Relaxed structures from a DFT study of InCl3 adsorbed on hydroxylated monoclinic ZrO2(-111), with 4.5 bridging OH per nm²

They can include metastable forms and reference structures, such as a clean host or a free molecule. Learned potentials proposed many of the starting structures, and made any amorphous part.

A slab (Cl3H12InO78Zr36), relaxed in r2SCAN+rVV10 with the first 45 atoms held:
130
Lattice="11.9703 0 0 -4.9808 11.1149 0 0 0 31" pbc="T T F"
H 0.136 2.003 5.001
H 6.455 5.707 5.001
H 0.808 9.414 5
H 7.439 2.711 5.131
H 1.79 6.416 5.131
H -3.862 10.115 5.135
O -0.314 2.757 5.399
O 6.005 6.461 5.4
O 0.357 10.167 5.4
O 7.946 3.331 5.665
O 2.297 7.037 5.664
O -3.355 10.739 5.665
O 10.665 0.424 6.316
O 5.014 4.129 6.315
O -0.636 7.834 6.316
O 4.149 0.677 6.63
O 8.146 0.699 6.563
Zr 9.684 2.355 6.648
O -1.501 4.382 6.631
O 2.496 4.404 6.561
Zr 4.033 6.059 6.648
O -3.155 8.109 6.562
O 4.819 8.087 6.63
Zr -1.617 9.764 6.647
Zr 3.741 2.632 7.046
Zr -1.91 6.337 7.046
Zr 4.411 10.042 7.046
Zr 6.226 0.108 7.101
Zr 0.575 3.813 7.1
Zr 6.894 7.518 7.101
O 1.75 2.014 7.175
O 8.07 5.719 7.178
O 2.42 9.424 7.178
Zr 0.501 0.4 7.405
Zr 6.821 4.106 7.405
Zr 1.17 7.811 7.405
O 5.89 2.14 7.743
O 0.24 5.845 7.743
O 6.559 9.55 7.743
O -0.659 2.231 8.026
O 5.661 5.936 8.027
O 0.011 9.641 8.027
O 8.57 3.07 8.241
O 2.919 6.775 8.241
O -2.731 10.48 8.24
O 3.789 2.989 8.991
O -1.851 6.72 8.991
O 4.464 10.414 8.983
O 6.672 0.197 9.314
O 1.032 3.885 9.328
O 7.359 7.607 9.319
O 0.252 0.311 9.543
O 6.563 4.021 9.544
O 0.907 7.725 9.544
Zr 5.56 2.033 9.844
Zr 6.227 9.439 9.84
Zr -0.1 5.741 9.871
O -1.401 4.17 10.028
O 4.921 7.879 10.035
O 4.248 0.461 10.071
Zr -0.281 2.33 10.169
Zr 6.04 6.043 10.169
Zr 0.4 9.74 10.17
Zr 8.62 3.56 10.256
Zr 2.967 7.257 10.252
Zr -2.675 10.954 10.277
O 9.732 1.737 10.389
O 4.085 5.425 10.393
O -1.558 9.14 10.436
Zr 8.425 0.168 10.574
Zr 2.771 3.861 10.586
Zr -2.855 7.553 10.59
O 1.783 1.838 10.921
O 8.104 5.585 10.892
O 2.462 9.285 10.859
O 7.298 1.996 11.107
O 1.655 5.699 11.096
O -4.003 9.404 11.123
O 4.549 2.907 11.438
O 5.239 10.377 11.412
O -1.112 6.604 11.466
O -0.24 2.768 12.194
O 6.072 6.459 12.187
O 0.446 10.176 12.205
O 8.975 3.644 12.387
O 3.327 7.357 12.382
O -2.365 11.014 12.523
O 8.089 0.034 12.669
O 2.419 3.748 12.676
O -3.156 7.478 12.707
Zr 7.812 5.476 13.031
Zr 2.204 9.156 13.016
Zr 1.492 1.778 13.062
O 0.892 7.577 13.206
Zr 7.797 2.086 13.317
O 6.591 3.874 13.316
Zr 2.065 5.78 13.314
Zr -3.639 9.434 13.306
Zr 4.579 3.292 13.373
Zr 5.229 10.65 13.365
O 0.284 0.137 13.544
Zr -1.072 6.968 13.475
O 6.382 8.829 13.52
O 0.124 5.162 13.69
O 5.839 1.5 13.787
O 9.827 1.507 13.774
Zr -1.364 3.56 13.777
O 4.16 5.223 13.769
Zr 4.936 7.238 13.77
Zr -0.554 11.079 13.774
O 3.308 1.786 14.094
O -2.364 5.458 14.093
O 3.977 9.178 14.14
O -1.631 9.035 14.169
O 6.692 6.319 14.738
O 1.125 9.925 14.697
O 0.354 2.63 14.765
O 8.689 3.129 15.029
O 2.938 6.836 14.989
H 7.189 6.906 15.325
H 0.143 1.92 15.381
H 8.251 3.874 15.456
H 2.445 7.518 15.46
H 1.523 10.345 15.463
O -0.94 11.033 15.891
Cl -4.005 9.116 16.019
Cl -0.432 6.959 16.175
H 3.62 0.658 16.338
In -1.546 9.095 16.422
Cl -1.47 9.407 18.751

A slab (Cl3H12InO78Zr36), relaxed in r2SCAN+rVV10 with the first 45 atoms held:
130
Lattice="11.9703 0 0 -4.9808 11.1149 0 0 0 31" pbc="T T F"
H 0.136 2.003 5.001
H 6.455 5.707 5.001
H 0.808 9.414 5
H 7.439 2.711 5.131
H 1.79 6.416 5.131
H -3.862 10.115 5.135
O -0.314 2.757 5.399
O 6.005 6.461 5.4
O 0.357 10.167 5.4
O 7.946 3.331 5.665
O 2.297 7.037 5.664
O -3.355 10.739 5.665
O 10.665 0.424 6.316
O 5.014 4.129 6.315
O -0.636 7.834 6.316
O 4.149 0.677 6.63
O 8.146 0.699 6.563
Zr 9.684 2.355 6.648
O -1.501 4.382 6.631
O 2.496 4.404 6.561
Zr 4.033 6.059 6.648
O -3.155 8.109 6.562
O 4.819 8.087 6.63
Zr -1.617 9.764 6.647
Zr 3.741 2.632 7.046
Zr -1.91 6.337 7.046
Zr 4.411 10.042 7.046
Zr 6.226 0.108 7.101
Zr 0.575 3.813 7.1
Zr 6.894 7.518 7.101
O 1.75 2.014 7.175
O 8.07 5.719 7.178
O 2.42 9.424 7.178
Zr 0.501 0.4 7.405
Zr 6.821 4.106 7.405
Zr 1.17 7.811 7.405
O 5.89 2.14 7.743
O 0.24 5.845 7.743
O 6.559 9.55 7.743
O -0.659 2.231 8.026
O 5.661 5.936 8.027
O 0.011 9.641 8.027
O 8.57 3.07 8.241
O 2.919 6.775 8.241
O -2.731 10.48 8.24
O 3.795 3.007 8.982
O -1.861 6.695 8.99
O 4.469 10.425 8.992
O 6.691 0.197 9.32
O 1.022 3.902 9.312
O 7.351 7.59 9.329
O 0.237 0.316 9.543
O 6.571 4.016 9.544
O 0.912 7.726 9.544
Zr 5.558 2.03 9.841
Zr -0.091 5.738 9.842
Zr 6.22 9.447 9.871
O 4.252 0.468 10.029
O 4.92 7.874 10.03
O -1.403 4.166 10.067
Zr -0.27 2.33 10.171
Zr 6.038 6.034 10.173
Zr 0.39 9.749 10.168
Zr -2.682 10.965 10.249
Zr 8.626 3.543 10.278
Zr 2.97 7.266 10.256
O 9.744 1.729 10.438
O 4.082 5.441 10.39
O -1.566 9.131 10.395
Zr 8.447 0.143 10.591
Zr 2.774 3.872 10.573
Zr -2.879 7.566 10.584
O 1.792 1.876 10.856
O 8.103 5.542 10.922
O 2.454 9.292 10.89
O 7.301 1.992 11.121
O 1.648 5.701 11.104
O -3.995 9.408 11.093
O 4.56 2.956 11.413
O -1.104 6.609 11.435
O 5.209 10.304 11.47
O -0.221 2.773 12.204
O 6.074 6.467 12.203
O 0.424 10.17 12.186
O 3.323 7.354 12.384
O -2.317 11.069 12.379
O 8.952 3.605 12.528
O 8.145 0.068 12.709
O 2.434 3.741 12.669
O -3.229 7.459 12.672
Zr 1.538 1.752 13.014
Zr 2.165 9.181 13.029
Zr 7.811 5.476 13.062
O 0.223 0.174 13.192
Zr 7.661 2.023 13.305
Zr 2.142 5.795 13.31
O 0.936 7.583 13.306
Zr -3.58 9.495 13.299
Zr 4.56 3.249 13.366
Zr -1.074 7.002 13.368
O 5.713 1.421 13.53
O 6.596 3.84 13.474
Zr 5.254 10.676 13.479
O 6.46 8.881 13.729
Zr -1.222 3.673 13.775
O 0.181 5.212 13.783
O 4.172 5.223 13.753
Zr 4.953 7.256 13.787
O -1.491 8.932 13.775
Zr -0.711 10.948 13.77
O 3.308 1.77 14.14
O -2.353 5.506 14.11
O 3.965 9.155 14.089
O 9.673 1.621 14.171
O 0.455 2.516 14.697
O 1.046 10.024 14.738
O 6.687 6.323 14.759
O 3.028 6.833 15.024
O -2.721 10.543 14.987
H 1.544 10.616 15.319
H 7.172 6.851 15.401
H 1.766 0.114 15.453
H 0.848 2.931 15.469
H 2.588 7.576 15.453
O -1.605 3.627 15.892
Cl 7.299 1.715 16.014
Cl 5.893 10.668 16.179
H 9.912 4.361 16.318
In 9.752 1.691 16.422
Cl 9.839 1.987 18.752

A slab (Cl3H12InO78Zr36), relaxed in r2SCAN+rVV10 with the first 45 atoms held:
130
Lattice="11.9703 0 0 -4.9808 11.1149 0 0 0 31" pbc="T T F"
H 0.136 2.003 5.001
H 6.455 5.707 5.001
H 0.808 9.414 5
H 7.439 2.711 5.131
H 1.79 6.416 5.131
H -3.862 10.115 5.135
O -0.314 2.757 5.399
O 6.005 6.461 5.4
O 0.357 10.167 5.4
O 7.946 3.331 5.665
O 2.297 7.037 5.664
O -3.355 10.739 5.665
O 10.665 0.424 6.316
O 5.014 4.129 6.315
O -0.636 7.834 6.316
O 4.149 0.677 6.63
O 8.146 0.699 6.563
Zr 9.684 2.355 6.648
O -1.501 4.382 6.631
O 2.496 4.404 6.561
Zr 4.033 6.059 6.648
O -3.155 8.109 6.562
O 4.819 8.087 6.63
Zr -1.617 9.764 6.647
Zr 3.741 2.632 7.046
Zr -1.91 6.337 7.046
Zr 4.411 10.042 7.046
Zr 6.226 0.108 7.101
Zr 0.575 3.813 7.1
Zr 6.894 7.518 7.101
O 1.75 2.014 7.175
O 8.07 5.719 7.178
O 2.42 9.424 7.178
Zr 0.501 0.4 7.405
Zr 6.821 4.106 7.405
Zr 1.17 7.811 7.405
O 5.89 2.14 7.743
O 0.24 5.845 7.743
O 6.559 9.55 7.743
O -0.659 2.231 8.026
O 5.661 5.936 8.027
O 0.011 9.641 8.027
O 8.57 3.07 8.241
O 2.919 6.775 8.241
O -2.731 10.48 8.24
O 3.796 3.004 8.989
O -1.843 6.723 8.988
O 4.47 10.438 8.973
O 6.671 0.2 9.315
O 1.035 3.89 9.322
O 7.356 7.604 9.313
O 0.25 0.317 9.546
O 6.563 4.024 9.542
O 0.904 7.724 9.546
Zr 5.563 2.041 9.845
Zr 6.219 9.441 9.83
Zr -0.091 5.735 9.864
O 4.247 0.465 10.046
O -1.406 4.17 10.001
O 4.915 7.871 9.997
Zr -0.277 2.335 10.182
Zr 6.037 6.048 10.17
Zr 0.392 9.745 10.176
Zr 8.623 3.566 10.258
Zr 2.966 7.26 10.253
Zr -2.672 10.973 10.275
O 9.746 1.732 10.428
O 4.093 5.428 10.41
O -1.557 9.146 10.454
Zr 8.418 0.169 10.564
Zr 2.773 3.862 10.583
Zr -2.859 7.552 10.574
O 1.796 1.861 10.906
O 8.096 5.587 10.887
O 2.449 9.29 10.854
O 7.304 2.008 11.102
O 1.659 5.695 11.097
O -3.998 9.401 11.083
O 4.547 2.897 11.441
O 5.164 10.273 11.4
O -1.116 6.586 11.467
O -0.206 2.883 12.184
O 6.094 6.536 12.196
O 0.449 10.219 12.218
O 8.996 3.672 12.391
O 3.345 7.362 12.378
O -2.302 11.053 12.53
O 8.101 0.06 12.662
O 2.447 3.753 12.685
O -3.174 7.496 12.67
O 0.209 0.197 13.023
Zr 7.83 5.507 13.037
Zr 2.227 9.165 13.005
Zr 1.52 1.792 13.053
O 0.906 7.588 13.162
Zr -3.667 9.492 13.212
Zr 7.805 2.111 13.314
O 6.596 3.897 13.271
Zr 2.087 5.791 13.313
Zr 5.225 10.691 13.333
Zr 4.588 3.303 13.376
Zr -1.049 6.975 13.447
O 6.439 8.904 13.7
O 5.849 1.531 13.793
O 9.837 1.532 13.778
Zr -1.341 3.579 13.772
O 0.149 5.204 13.753
O 4.179 5.242 13.776
Zr 4.956 7.258 13.787
Zr -0.512 11.096 13.817
O 3.338 1.784 14.145
O -2.34 5.493 14.107
O -1.728 8.997 14.138
O 3.993 9.173 14.109
O 1.173 9.981 14.645
O 0.368 2.593 14.727
O 6.713 6.322 14.742
O 8.681 3.159 15.021
O 2.947 6.849 14.988
H 0.271 1.958 15.445
H 8.246 3.903 15.454
H 7.196 6.76 15.459
H 2.432 7.511 15.465
H 1.349 10.009 15.588
Cl -3.861 10.653 15.745
O -0.83 10.864 16.042
Cl -0.123 7.34 16.243
In -1.88 9.04 16.248
H 3.591 0.475 16.343
Cl 8.52 7.67 17.383
